Relaxed structures from a DFT study of interstitial N at the coincidence interface of Si-terminated CoSi2(111) with Ru(0001)

They can include metastable forms and reference structures, such as a clean host or a free molecule. Learned potentials proposed many of the starting structures, and made any amorphous part.

A periodic cell (Co35NRu52Si70), relaxed in r2SCAN with the first 34 atoms held:
158
Lattice="9.3964 3.255 0 -7.5171 6.51 0 5.6379 -1.085 23.7908" pbc="T T T"
Ru 3.912 2.855 18.976
Ru 2.38 4.944 18.976
Ru 4.955 5.226 18.976
Ru 8.289 0.727 19.127
Ru 1.214 2.445 19.085
Ru 6.659 3.095 19.085
Ru 12.126 3.571 19.127
Ru 7.745 5.472 19.127
Ru 3.374 7.486 19.085
Ru 5.478 0.576 19.239
Ru -0.377 4.727 19.239
Ru 6.146 7.722 19.239
Ru 9.387 3.257 19.702
Si 7.393 1.989 21.032
Si 11.482 2.164 21.032
Si -1.889 5.427 21.043
Si 9.285 5.617 21.032
Si 3.792 1.95 21.06
Si 1.656 5.5 21.06
Si 5.798 5.575 21.06
Co 3.749 4.342 21.362
Co 9.461 1.158 21.522
Co 7.531 4.242 21.522
Co 11.167 4.371 21.522
Co 5.596 1.034 21.928
Co -0.04 4.396 21.928
Co 5.69 7.596 21.928
Si 1.897 3.27 22.482
Si 5.603 3.274 22.482
Si 9.387 3.257 22.494
Si 3.747 6.482 22.482
Si 7.528 0.05 22.628
Si 13.093 3.25 22.628
Si 7.539 6.47 22.628
Si -1.896 5.398 0.121
Si 3.765 2.155 0.17
Si 1.864 5.374 0.169
Si 5.601 5.407 0.169
Si -0.022 2.131 0.363
Si -5.654 5.393 0.362
Si -0.018 8.64 0.361
Co -3.733 4.292 0.968
Co -0.031 4.346 0.964
Co 3.743 4.305 0.958
Co -1.931 7.523 0.971
Co 1.901 1.073 1.072
Co 7.454 4.319 1.072
Co 1.863 7.51 1.072
Si -1.886 3.234 1.792
Si 5.587 3.185 1.782
Si 9.376 3.208 1.806
Si 1.856 3.254 1.766
Si -3.767 6.437 1.804
Si 3.773 6.449 1.778
Si -0.047 6.464 1.8
Si -3.785 4.257 3.3
Si -0.026 4.261 3.294
Si 3.738 4.258 3.284
Si -1.911 7.507 3.304
Si 1.856 0.993 3.352
Si 7.484 4.25 3.351
Si 1.85 7.496 3.353
Co -1.913 3.17 4.078
Co 1.864 3.173 4.051
Co 5.597 3.162 4.074
Co 9.367 3.152 4.084
Co -3.784 6.417 4.095
Co -0.035 6.408 4.09
Co 3.736 6.409 4.071
Si -0.025 2.08 4.777
Si 7.478 2.065 4.827
Si 3.733 8.573 4.84
Si 3.728 2.073 4.863
Si -1.915 5.325 4.854
Si 1.852 5.32 4.86
Si 5.605 5.325 4.862
Si 1.859 3.121 6.348
Si -1.949 3.136 6.369
Si 5.597 3.136 6.365
Si 9.359 3.083 6.364
Si -0.028 6.332 6.378
Si -3.791 6.398 6.384
Si 3.71 6.354 6.363
Co -0.043 2.035 7.038
Co 7.452 1.978 7.12
Co 3.743 8.505 7.139
Co 3.741 2.068 7.192
Co 1.859 5.25 7.188
Co -1.93 5.295 7.156
Co 5.565 5.297 7.193
Si 1.832 0.943 7.809
Si 7.483 4.181 7.79
Si -0.05 4.175 7.897
Si 1.844 7.43 7.893
Si 5.571 0.934 7.98
Si 3.723 4.199 8.029
Si 5.614 7.446 7.993
Si -0.068 1.992 9.281
Si 7.472 1.947 9.36
Si -1.949 5.281 9.392
Si 3.729 8.511 9.388
Si 3.711 2.052 9.477
Si 1.852 5.197 9.463
Si 5.585 5.244 9.47
Co 1.787 0.909 10.036
Co 7.499 4.072 10.01
Co -0.121 4.104 10.212
Co 1.832 7.377 10.194
Co 5.518 0.87 10.41
Co 5.727 7.435 10.435
Co 3.719 4.21 10.6
Si -0.064 6.427 10.828
Si 3.528 -0.113 10.944
Si 1.712 2.915 10.909
Si 5.773 3.025 10.921
Si 9.364 3.116 10.911
Si 7.514 6.037 10.925
Si 3.762 6.529 10.86
N -0.379 4.921 11.903
Ru 1.349 0.979 12.727
Ru 7.903 4.002 12.716
Ru -0.243 3.192 12.786
Ru -2.03 5.556 12.808
Ru 4.116 1.251 12.875
Ru 6.763 1.457 12.851
Ru 9.541 1.682 12.853
Ru 6.279 6.26 12.93
Ru 4.776 8.364 12.883
Ru 2.55 3.492 12.991
Ru 5.122 3.764 12.993
Ru 0.995 5.842 12.957
Ru 3.61 5.868 13.016
Ru 2.742 0.275 14.908
Ru 5.509 0.515 14.939
Ru 1.116 2.484 14.91
Ru 6.707 3.044 14.927
Ru 9.391 3.312 14.883
Ru 7.826 5.546 14.904
Ru 3.921 2.735 15.007
Ru -0.47 4.792 14.987
Ru 2.262 5.028 15.037
Ru 5.086 5.326 15.035
Ru 0.713 7.317 14.965
Ru 3.439 7.589 14.974
Ru 6.225 7.826 14.975
Ru 4.069 1.14 17.044
Ru 2.413 3.382 16.971
Ru 5.255 3.679 16.965
Ru 7.986 3.948 17.038
Ru 10.668 4.16 17.033
Ru 3.583 5.993 16.976
Ru 6.787 1.45 17.094
Ru 9.512 1.758 17.065
Ru -0.293 3.171 17.077
Ru -1.888 5.45 17.131
Ru 0.806 5.69 17.059
Ru 6.386 6.243 17.061
Ru 4.753 8.459 17.082

A periodic cell (Co35NRu52Si70), relaxed in r2SCAN with the first 34 atoms held:
158
Lattice="9.3964 3.255 0 -7.5171 6.51 0 5.6379 -1.085 23.7908" pbc="T T T"
Ru 3.912 2.855 18.976
Ru 2.38 4.944 18.976
Ru 4.955 5.226 18.976
Ru 8.289 0.727 19.127
Ru 1.214 2.445 19.085
Ru 6.659 3.095 19.085
Ru 12.126 3.571 19.127
Ru 7.745 5.472 19.127
Ru 3.374 7.486 19.085
Ru 5.478 0.576 19.239
Ru -0.377 4.727 19.239
Ru 6.146 7.722 19.239
Ru 9.387 3.257 19.702
Si 7.393 1.989 21.032
Si 11.482 2.164 21.032
Si -1.889 5.427 21.043
Si 9.285 5.617 21.032
Si 3.792 1.95 21.06
Si 1.656 5.5 21.06
Si 5.798 5.575 21.06
Co 3.749 4.342 21.362
Co 9.461 1.158 21.522
Co 7.531 4.242 21.522
Co 11.167 4.371 21.522
Co 5.596 1.034 21.928
Co -0.04 4.396 21.928
Co 5.69 7.596 21.928
Si 1.897 3.27 22.482
Si 5.603 3.274 22.482
Si 9.387 3.257 22.494
Si 3.747 6.482 22.482
Si 7.528 0.05 22.628
Si 13.093 3.25 22.628
Si 7.539 6.47 22.628
Si -1.903 5.457 0.117
Si 3.755 2.215 0.164
Si 1.856 5.43 0.168
Si 5.594 5.465 0.167
Si -0.031 2.211 0.358
Si -5.665 5.469 0.361
Si -0.021 8.717 0.361
Co -3.742 4.365 0.958
Co -0.044 4.426 0.966
Co 3.73 4.373 0.954
Co -1.936 7.604 0.964
Co 1.889 1.154 1.065
Co 7.449 4.401 1.072
Co 1.857 7.587 1.069
Si -1.899 3.323 1.799
Si 1.838 3.338 1.771
Si 5.577 3.281 1.77
Si 9.367 3.302 1.803
Si -3.772 6.528 1.772
Si 3.767 6.533 1.763
Si -0.059 6.559 1.793
Si 1.828 1.182 3.339
Si -3.805 4.416 3.286
Si -0.059 4.434 3.293
Si 3.706 4.417 3.273
Si -1.922 7.679 3.291
Si 1.829 7.685 3.346
Si 7.464 4.44 3.351
Co -3.802 6.596 4.049
Co 3.709 6.58 4.048
Co 5.581 3.349 4.061
Co -1.937 3.361 4.091
Co 1.813 3.361 4.057
Co 9.346 3.354 4.08
Co -0.049 6.602 4.079
Si -0.065 2.275 4.841
Si 3.698 2.265 4.79
Si 7.458 2.268 4.819
Si -1.933 5.533 4.843
Si 3.716 8.763 4.784
Si 1.824 5.52 4.852
Si 5.58 5.521 4.856
Si 1.754 3.39 6.335
Si 3.691 6.619 6.331
Si -3.793 6.686 6.339
Si -1.991 3.414 6.366
Si 5.557 3.406 6.361
Si 9.335 3.398 6.35
Si -0.033 6.624 6.362
Co 7.442 2.301 7.116
Co 3.644 2.369 7.072
Co 3.756 8.813 7.054
Co -0.135 2.338 7.158
Co 1.831 5.519 7.19
Co -1.932 5.608 7.157
Co 5.53 5.57 7.194
Si 1.792 1.222 7.787
Si 1.874 7.724 7.766
Si 5.541 1.301 7.865
Si 7.391 4.486 7.899
Si 5.576 7.723 7.932
Si -0.037 4.489 7.959
Si 3.692 4.479 8.019
Si 7.734 2.423 9.265
Si -1.927 5.362 9.289
Si 3.765 8.85 9.287
Si -0.205 2.308 9.403
Si 3.47 2.416 9.36
Si 1.855 5.55 9.486
Si 5.492 5.572 9.485
N 5.071 1.657 9.602
Co 1.676 1.266 10.033
Co 1.926 7.789 9.999
Co 7.295 4.372 10.27
Co 5.689 7.789 10.385
Co -0.14 4.651 10.473
Co 3.664 4.463 10.557
Si 5.847 2.655 10.892
Si 1.578 3.308 10.925
Si 7.54 6.511 10.944
Co -2.056 6.743 10.932
Si 3.701 6.872 10.948
Si 9.355 3.35 10.97
Si 0.239 6.881 11.032
Si 3.166 0.118 11.133
Ru 2.007 8.081 12.714
Ru 1.36 0.924 12.771
Ru 7.924 3.917 12.842
Ru 6.738 1.399 12.929
Ru -0.274 3.21 12.88
Ru 5.163 3.659 12.871
Ru -1.864 5.319 12.876
Ru 0.857 5.554 12.931
Ru 6.326 6.185 12.895
Ru 4.762 8.316 12.907
Ru 4.121 1.156 12.99
Ru 2.553 3.44 12.984
Ru 3.607 5.789 12.978
Ru 1.135 2.433 14.938
Ru 6.693 2.998 14.948
Ru 9.407 3.22 14.89
Ru 7.809 5.487 14.935
Ru 0.725 7.239 14.946
Ru 3.425 7.53 14.941
Ru 2.74 0.22 14.952
Ru 5.512 0.422 15.026
Ru 3.953 2.712 15.006
Ru -0.455 4.73 15.001
Ru 2.273 4.986 15.013
Ru 5.089 5.257 14.996
Ru 6.219 7.762 14.987
Ru 2.426 3.362 16.963
Ru 5.256 3.664 16.97
Ru 3.593 5.962 16.962
Ru 6.37 6.204 17.049
Ru 4.07 1.126 17.059
Ru 6.802 1.419 17.085
Ru 9.512 1.703 17.052
Ru -0.289 3.146 17.08
Ru 8.004 3.904 17.056
Ru 10.659 4.122 17.054
Ru 0.818 5.663 17.063
Ru 4.75 8.422 17.091
Ru -1.886 5.401 17.158

A slab (Co35NRu52Si70), relaxed in r2SCAN with the first 34 atoms held:
158
Lattice="9.3964 3.255 0 -7.5171 6.51 0 0 0 34.78" pbc="T T F"
Ru 3.912 2.855 12.574
Ru 2.38 4.944 12.574
Ru 4.955 5.226 12.574
Ru -1.651 2.217 12.725
Ru 1.214 2.445 12.683
Ru 6.659 3.095 12.683
Ru -4.788 6.826 12.725
Ru 0.772 7.237 12.725
Ru 3.374 7.486 12.683
Ru -3.25 4.467 12.837
Ru -0.377 4.727 12.837
Ru -2.039 7.086 12.837
Ru 9.387 3.257 13.3
Si -0.111 2.362 14.631
Si -5.432 5.419 14.631
Si -1.889 5.427 14.641
Si -0.124 8.499 14.631
Si 3.792 1.951 14.658
Si 1.656 5.5 14.658
Si 5.798 5.575 14.658
Co 3.749 4.342 14.96
Co 1.771 1.116 15.12
Co 7.531 4.242 15.12
Co 1.944 7.668 15.12
Co -3.706 4.341 15.526
Co -0.04 4.396 15.526
Co -1.921 7.544 15.526
Si 1.897 3.27 16.08
Si 5.603 3.274 16.08
Si 9.387 3.257 16.092
Si 3.747 6.482 16.08
Si -1.857 3.215 16.226
Si -3.821 6.505 16.226
Si 0.011 6.56 16.226
N 3.9 2.754 5.537
Ru 2.363 3.453 6.437
Ru 5.272 3.731 6.44
Ru 1.226 0.856 6.511
Ru -3.059 2.932 6.508
Ru -0.287 3.165 6.509
Ru 7.937 3.944 6.497
Ru -4.619 5.19 6.517
Ru -1.887 5.453 6.513
Ru 0.835 5.655 6.513
Ru 3.583 6.029 6.512
Ru -3.457 7.595 6.455
Ru -0.638 7.895 6.523
Ru 2.007 8.185 6.506
Ru -1.595 2.266 8.537
Ru 1.127 2.483 8.504
Ru 3.909 2.74 8.545
Ru 6.672 3.001 8.505
Ru 9.372 3.254 8.542
Ru 2.278 5.003 8.504
Ru 5.053 5.286 8.502
Ru -4.777 6.758 8.528
Ru -2.012 7.003 8.546
Ru 0.722 7.262 8.549
Ru 3.455 7.568 8.53
Ru -3.178 4.536 8.564
Ru -0.473 4.748 8.563
Ru 2.43 3.396 10.539
Ru 5.229 3.679 10.537
Ru -3.043 2.963 10.632
Ru 0.825 5.66 10.634
Ru 3.585 5.96 10.552
Ru -3.449 7.661 10.631
Ru 1.266 0.895 10.675
Ru -0.296 3.166 10.678
Ru 7.968 3.919 10.656
Ru -4.638 5.185 10.681
Ru -1.889 5.433 10.723
Ru -0.731 7.941 10.691
Ru 1.998 8.224 10.674
Si 3.748 4.343 17.513
Si 1.848 1.098 17.562
Si 7.509 4.319 17.562
Si 1.889 7.612 17.562
Si -3.767 4.339 17.752
Si -0.007 4.347 17.752
Si -1.894 7.599 17.752
Co 1.916 3.244 18.366
Co 5.615 3.305 18.368
Co 9.386 3.258 18.36
Co 3.713 6.479 18.368
Co -1.884 3.211 18.473
Co -3.811 6.531 18.473
Co 0.027 6.54 18.473
Si 0.028 2.158 19.181
Si 3.767 2.193 19.204
Si -5.678 5.402 19.182
Si -1.889 5.427 19.213
Si 1.879 5.399 19.203
Si 5.601 5.433 19.204
Si -0.017 8.721 19.182
Si 1.878 3.252 20.703
Si 5.628 3.268 20.704
Si 9.387 3.257 20.693
Si 3.74 6.507 20.704
Si -1.889 3.255 20.76
Si -3.771 6.513 20.76
Si -0.009 6.515 20.76
Co 0.002 2.165 21.475
Co 3.756 2.178 21.496
Co -5.66 5.419 21.476
Co -1.89 5.427 21.503
Co 1.871 5.416 21.496
Co 5.618 5.43 21.497
Co -0.01 8.695 21.477
Si 1.873 1.08 22.241
Si 3.747 4.34 22.25
Si 7.508 4.347 22.242
Si 1.862 7.593 22.242
Si -3.778 4.342 22.25
Si -0.009 4.332 22.25
Si -1.885 7.601 22.251
Si -0.006 2.167 23.786
Si 3.753 2.169 23.798
Si -5.652 5.421 23.786
Si -1.89 5.424 23.801
Si 1.868 5.42 23.798
Si 5.625 5.426 23.799
Si -0.01 8.685 23.786
Co 1.873 1.08 24.544
Co 7.508 4.344 24.545
Co 1.864 7.591 24.545
Co -3.772 4.341 24.552
Co -0.011 4.334 24.552
Co 3.748 4.337 24.551
Co -1.884 7.594 24.552
Si 1.87 3.248 25.334
Si -1.891 3.254 25.341
Si 5.632 3.253 25.334
Si 9.387 3.251 25.326
Si -3.764 6.507 25.34
Si -0.01 6.503 25.341
Si 3.746 6.508 25.334
Si 1.87 1.082 26.849
Si 7.507 4.34 26.849
Si 1.867 7.592 26.849
Si -3.769 4.339 26.853
Si -0.012 4.338 26.853
Si 3.748 4.338 26.855
Si -1.889 7.592 26.853
Co 1.87 3.25 27.62
Co -1.89 3.251 27.629
Co 5.629 3.252 27.62
Co 9.387 3.251 27.612
Co -3.768 6.507 27.628
Co -0.01 6.506 27.629
Co 3.747 6.506 27.619
Si -0.009 2.165 28.275
Si 3.75 2.166 28.277
Si -5.649 5.421 28.274
Si -1.89 5.421 28.282
Si 1.869 5.42 28.277
Si 5.627 5.422 28.276
Si -0.009 8.677 28.275

A slab (Co35NRu52Si70), relaxed in r2SCAN with the first 34 atoms held:
158
Lattice="9.3964 3.255 0 -7.5171 6.51 0 0 0 34.78" pbc="T T F"
Ru 3.912 2.855 12.574
Ru 2.38 4.944 12.574
Ru 4.955 5.226 12.574
Ru -1.651 2.217 12.725
Ru 1.214 2.445 12.683
Ru 6.659 3.095 12.683
Ru -4.788 6.826 12.725
Ru 0.772 7.237 12.725
Ru 3.374 7.486 12.683
Ru -3.25 4.467 12.837
Ru -0.377 4.727 12.837
Ru -2.039 7.086 12.837
Ru 9.387 3.257 13.3
Si -0.111 2.362 14.631
Si -5.432 5.419 14.631
Si -1.889 5.427 14.641
Si -0.124 8.499 14.631
Si 3.792 1.951 14.658
Si 1.656 5.5 14.658
Si 5.798 5.575 14.658
Co 3.749 4.342 14.96
Co 1.771 1.116 15.12
Co 7.531 4.242 15.12
Co 1.944 7.668 15.12
Co -3.706 4.341 15.526
Co -0.04 4.396 15.526
Co -1.921 7.544 15.526
Si 1.897 3.27 16.08
Si 5.603 3.274 16.08
Si 9.387 3.257 16.092
Si 3.747 6.482 16.08
Si -1.857 3.215 16.226
Si -3.821 6.505 16.226
Si 0.011 6.56 16.226
N 3.751 4.339 5.601
Ru 2.334 3.342 6.387
Ru 5.325 3.615 6.388
Ru 3.588 6.064 6.388
Ru 1.329 0.92 6.511
Ru -2.988 2.984 6.521
Ru -0.302 3.166 6.529
Ru 7.92 3.957 6.509
Ru -4.642 5.184 6.53
Ru -1.89 5.427 6.528
Ru 0.771 5.694 6.521
Ru -3.451 7.598 6.521
Ru -0.72 7.934 6.529
Ru 1.997 8.149 6.511
Ru 1.117 2.473 8.535
Ru 3.91 2.746 8.496
Ru 6.686 2.995 8.535
Ru 9.386 3.257 8.532
Ru 2.286 4.998 8.497
Ru 5.05 5.277 8.497
Ru 3.448 7.557 8.536
Ru -1.587 2.255 8.552
Ru -3.188 4.543 8.572
Ru -0.474 4.744 8.573
Ru -4.784 6.749 8.553
Ru -2.004 6.994 8.572
Ru 0.705 7.271 8.552
Ru 2.435 3.397 10.531
Ru 5.224 3.678 10.531
Ru 3.586 5.954 10.531
Ru -3.049 2.959 10.631
Ru 0.829 5.657 10.631
Ru -3.447 7.668 10.63
Ru 1.264 0.891 10.672
Ru -0.296 3.172 10.689
Ru 7.979 3.917 10.673
Ru -4.639 5.175 10.689
Ru -1.89 5.428 10.727
Ru -0.734 7.936 10.691
Ru 2.001 8.22 10.672
Si 3.747 4.342 17.514
Si 1.847 1.096 17.562
Si 7.507 4.318 17.562
Si 1.887 7.61 17.563
Si -3.769 4.337 17.752
Si -0.009 4.345 17.752
Si -1.896 7.597 17.752
Co 1.914 3.241 18.366
Co 5.613 3.303 18.368
Co 9.384 3.255 18.36
Co 3.711 6.477 18.368
Co -1.886 3.209 18.473
Co -3.813 6.528 18.473
Co 0.025 6.538 18.474
Si 0.025 2.155 19.181
Si 3.764 2.19 19.204
Si -5.68 5.399 19.182
Si -1.891 5.424 19.214
Si 1.877 5.396 19.204
Si 5.598 5.43 19.205
Si -0.019 8.718 19.182
Si 1.875 3.248 20.703
Si 5.625 3.264 20.704
Si 9.383 3.253 20.693
Si 3.736 6.503 20.704
Si -1.893 3.251 20.761
Si -3.775 6.509 20.76
Si -0.012 6.51 20.761
Co -0.002 2.16 21.476
Co 3.753 2.174 21.496
Co -5.664 5.414 21.477
Co -1.893 5.422 21.504
Co 1.867 5.412 21.496
Co 5.614 5.426 21.497
Co -0.014 8.691 21.477
Si 1.869 1.076 22.241
Si 7.504 4.342 22.242
Si 1.858 7.589 22.242
Si -3.782 4.338 22.25
Si -0.013 4.328 22.25
Si 3.743 4.336 22.25
Si -1.889 7.596 22.251
Si -0.011 2.161 23.786
Si 3.748 2.163 23.799
Si -5.657 5.415 23.787
Si -1.895 5.418 23.802
Si 1.863 5.414 23.799
Si 5.62 5.42 23.8
Si -0.015 8.679 23.787
Co 1.868 1.074 24.544
Co 7.503 4.337 24.545
Co 1.859 7.585 24.545
Co -3.777 4.335 24.552
Co -0.016 4.327 24.552
Co 3.743 4.331 24.551
Co -1.889 7.588 24.552
Si -1.896 3.247 25.342
Si 1.865 3.241 25.335
Si 5.627 3.247 25.334
Si -3.769 6.501 25.34
Si -0.015 6.497 25.342
Si 3.742 6.501 25.334
Si 1.865 9.755 25.327
Si 1.865 1.075 26.849
Si 7.502 4.333 26.849
Si 1.861 7.585 26.85
Si -3.774 4.332 26.853
Si -0.017 4.331 26.853
Si 3.743 4.331 26.855
Si -1.894 7.585 26.853
Co -1.895 3.244 27.629
Co 1.865 3.243 27.62
Co 5.624 3.245 27.62
Co -3.774 6.5 27.628
Co -0.015 6.499 27.629
Co 3.741 6.499 27.62
Co 1.864 9.754 27.613
Si -0.015 2.158 28.275
Si 3.745 2.159 28.276
Si -5.655 5.414 28.274
Si -1.895 5.414 28.282
Si 1.863 5.413 28.276
Si 5.622 5.415 28.276
Si -0.014 8.67 28.275

A slab (Co35NRu52Si70), relaxed in r2SCAN with the first 34 atoms held:
158
Lattice="9.3964 3.255 0 -7.5171 6.51 0 0 0 34.78" pbc="T T F"
Ru 3.912 2.855 12.574
Ru 2.38 4.944 12.574
Ru 4.955 5.226 12.574
Ru -1.651 2.217 12.725
Ru 1.214 2.445 12.683
Ru 6.659 3.095 12.683
Ru -4.788 6.826 12.725
Ru 0.772 7.237 12.725
Ru 3.374 7.486 12.683
Ru -3.25 4.467 12.837
Ru -0.377 4.727 12.837
Ru -2.039 7.086 12.837
Ru 9.387 3.257 13.3
Si -0.111 2.362 14.631
Si -5.432 5.419 14.631
Si -1.889 5.427 14.641
Si -0.124 8.499 14.631
Si 3.792 1.951 14.658
Si 1.656 5.5 14.658
Si 5.798 5.575 14.658
Co 3.749 4.342 14.96
Co 1.771 1.116 15.12
Co 7.531 4.242 15.12
Co 1.944 7.668 15.12
Co -3.706 4.341 15.526
Co -0.04 4.396 15.526
Co -1.921 7.544 15.526
Si 1.897 3.27 16.08
Si 5.603 3.274 16.08
Si 9.387 3.257 16.092
Si 3.747 6.482 16.08
Si -1.857 3.215 16.226
Si -3.821 6.505 16.226
Si 0.011 6.56 16.226
Ru 1.298 0.908 6.505
Ru -3.039 2.942 6.517
Ru -0.306 3.17 6.52
Ru 2.449 3.412 6.504
Ru 5.206 3.676 6.503
Ru 7.95 3.931 6.504
Ru -4.63 5.182 6.52
Ru -1.886 5.424 6.523
Ru 0.841 5.671 6.517
Ru 3.6 5.933 6.504
Ru -3.463 7.665 6.517
Ru -0.722 7.922 6.518
Ru 2.006 8.181 6.504
Ru -1.592 2.255 8.539
Ru 1.123 2.482 8.517
Ru 3.912 2.736 8.513
Ru 6.674 2.993 8.517
Ru 9.387 3.256 8.533
Ru 2.28 5.003 8.514
Ru 5.059 5.282 8.514
Ru -4.779 6.754 8.539
Ru 0.709 7.266 8.539
Ru 3.455 7.546 8.518
Ru -3.184 4.534 8.562
Ru -0.466 4.75 8.562
Ru -2.012 6.995 8.561
Ru 2.43 3.393 10.542
Ru 5.231 3.674 10.542
Ru 3.588 5.96 10.542
Ru -3.04 2.961 10.634
Ru 0.824 5.664 10.635
Ru -3.448 7.659 10.634
Ru 1.266 0.893 10.66
Ru -0.296 3.168 10.681
Ru 7.978 3.916 10.661
Ru -4.642 5.178 10.681
Ru -1.888 5.428 10.723
Ru -0.728 7.937 10.682
Ru 2.003 8.217 10.661
Si 3.747 4.341 17.514
Si 1.847 1.095 17.563
Si 7.508 4.317 17.563
Si 1.887 7.61 17.561
Si -3.771 4.335 17.752
Si -0.007 4.344 17.753
Si -1.895 7.595 17.754
Co 1.916 3.24 18.369
Co 5.614 3.3 18.367
Co 9.384 3.255 18.358
Co 3.707 6.475 18.368
Co -1.885 3.21 18.47
Co -3.814 6.526 18.473
Co 0.026 6.537 18.472
Si 0.025 2.155 19.183
Si 3.765 2.187 19.208
Si -5.682 5.398 19.182
Si -1.891 5.424 19.211
Si 1.874 5.394 19.214
Si 5.597 5.429 19.197
Si -0.019 8.717 19.183
Si 1.878 3.243 20.707
Si 5.629 3.259 20.704
Si 9.381 3.253 20.69
Si 3.73 6.501 20.702
Si -1.89 3.25 20.756
Si -3.773 6.508 20.76
Si -0.007 6.507 20.76
Co -0.003 2.157 21.478
Co 3.762 2.17 21.504
Co -5.67 5.418 21.477
Co -1.887 5.423 21.499
Co 1.863 5.405 21.508
Co 5.614 5.424 21.483
Co -0.009 8.685 21.48
Si 1.871 1.079 22.245
Si -3.784 4.339 22.225
Si 7.5 4.338 22.243
Si -0.015 4.322 22.267
Si 3.747 4.335 22.251
Si -1.879 7.594 22.272
Si 1.863 7.582 22.259
Si -0.03 2.152 23.784
Si 3.779 2.162 23.804
Si -5.663 5.435 23.788
Si -1.881 5.435 23.785
Si 1.84 5.397 23.807
Si 5.616 5.441 23.776
Si 0.005 8.667 23.79
Co 1.865 1.104 24.547
Co 7.482 4.324 24.547
Co -3.757 4.377 24.509
Co -0.066 4.302 24.586
Co 3.755 4.338 24.555
Co -1.839 7.571 24.591
Co 1.867 7.566 24.571
Si 1.851 3.267 25.317
Si 3.774 6.531 25.315
Si -3.766 6.558 25.322
Si 1.866 9.753 25.319
Si -1.971 3.205 25.354
Si 5.628 3.219 25.355
Si 0.032 6.455 25.394
Si 3.762 4.317 26.797
Si 7.474 4.276 26.84
Si -3.746 4.496 26.771
Si 1.827 1.187 26.851
Si -0.261 4.21 26.855
Si -1.745 7.501 26.889
Si 1.949 7.551 26.894
Co 9.37 3.247 27.591
Co 1.736 3.431 27.628
Co -3.723 6.641 27.629
Co 3.938 6.626 27.597
Co -2.203 3.138 27.716
Co 5.603 3.153 27.665
Co 0.203 6.266 27.744
Si -5.621 5.59 28.196
Si -0.126 2.156 28.291
Si 3.596 2.28 28.308
Si 0.039 8.565 28.29
Si -1.912 5.403 28.354
Si 5.37 5.142 28.749
Si 2.229 5.388 28.666
N 3.803 5.716 29.313
